Relaxed structures: Im-3m Fe(110) on I4/mcm Co2B(110)

10 cells of Fe(110) on 4 of Co2B(110), with [1-10] along [1-1-1]; the film is strained by +3.7% and −1.3% in the plane and −1.3% along its normal. The learned potential PET-MAD placed the film on the substrate, for up to three pairs of terminations. DFT then relaxed up to 6 Å on each side of the interface, with the rest of the substrate held and the rest of the film rigid, and the same atoms of each slab alone.

The strained slab of Im-3m Fe(110) alone (Fe60), relaxed in r2SCAN+rVV10:
60
Lattice="4.0712 0 0 0.7043 14.4869 0 0 0 23.04" pbc="T T F"
Fe 2.592 1.327 6.553
Fe 0.626 2.776 6.553
Fe 2.732 4.224 6.553
Fe 0.767 5.673 6.553
Fe 2.873 7.122 6.553
Fe 0.908 8.57 6.553
Fe 3.014 10.019 6.553
Fe 1.049 11.468 6.553
Fe 3.155 12.916 6.553
Fe 1.19 14.365 6.553
Fe 0.556 1.327 8.52
Fe 2.662 2.776 8.52
Fe 0.697 4.224 8.52
Fe 2.803 5.673 8.52
Fe 0.838 7.122 8.52
Fe 2.944 8.57 8.52
Fe 0.979 10.019 8.52
Fe 3.085 11.468 8.52
Fe 1.119 12.916 8.52
Fe 3.225 14.365 8.52
Fe 2.592 1.327 10.522
Fe 0.626 2.776 10.522
Fe 2.732 4.224 10.522
Fe 0.767 5.673 10.522
Fe 2.873 7.122 10.522
Fe 0.908 8.57 10.522
Fe 3.014 10.019 10.522
Fe 1.049 11.468 10.522
Fe 3.155 12.916 10.522
Fe 1.19 14.365 10.522
Fe 0.556 1.327 12.516
Fe 2.662 2.776 12.516
Fe 0.697 4.224 12.516
Fe 2.803 5.673 12.516
Fe 0.838 7.122 12.516
Fe 2.944 8.57 12.516
Fe 0.979 10.019 12.516
Fe 3.085 11.468 12.516
Fe 1.119 12.916 12.516
Fe 3.225 14.365 12.516
Fe 2.592 1.327 14.508
Fe 0.626 2.776 14.508
Fe 2.732 4.224 14.508
Fe 0.767 5.673 14.508
Fe 2.873 7.122 14.508
Fe 0.908 8.57 14.508
Fe 3.014 10.019 14.508
Fe 1.049 11.468 14.508
Fe 3.155 12.916 14.508
Fe 1.19 14.365 14.508
Fe 0.556 1.327 16.501
Fe 2.662 2.776 16.501
Fe 0.697 4.224 16.501
Fe 2.803 5.673 16.501
Fe 0.838 7.122 16.501
Fe 2.944 8.57 16.501
Fe 0.979 10.019 16.501
Fe 3.085 11.468 16.501
Fe 1.119 12.916 16.501
Fe 3.225 14.365 16.501
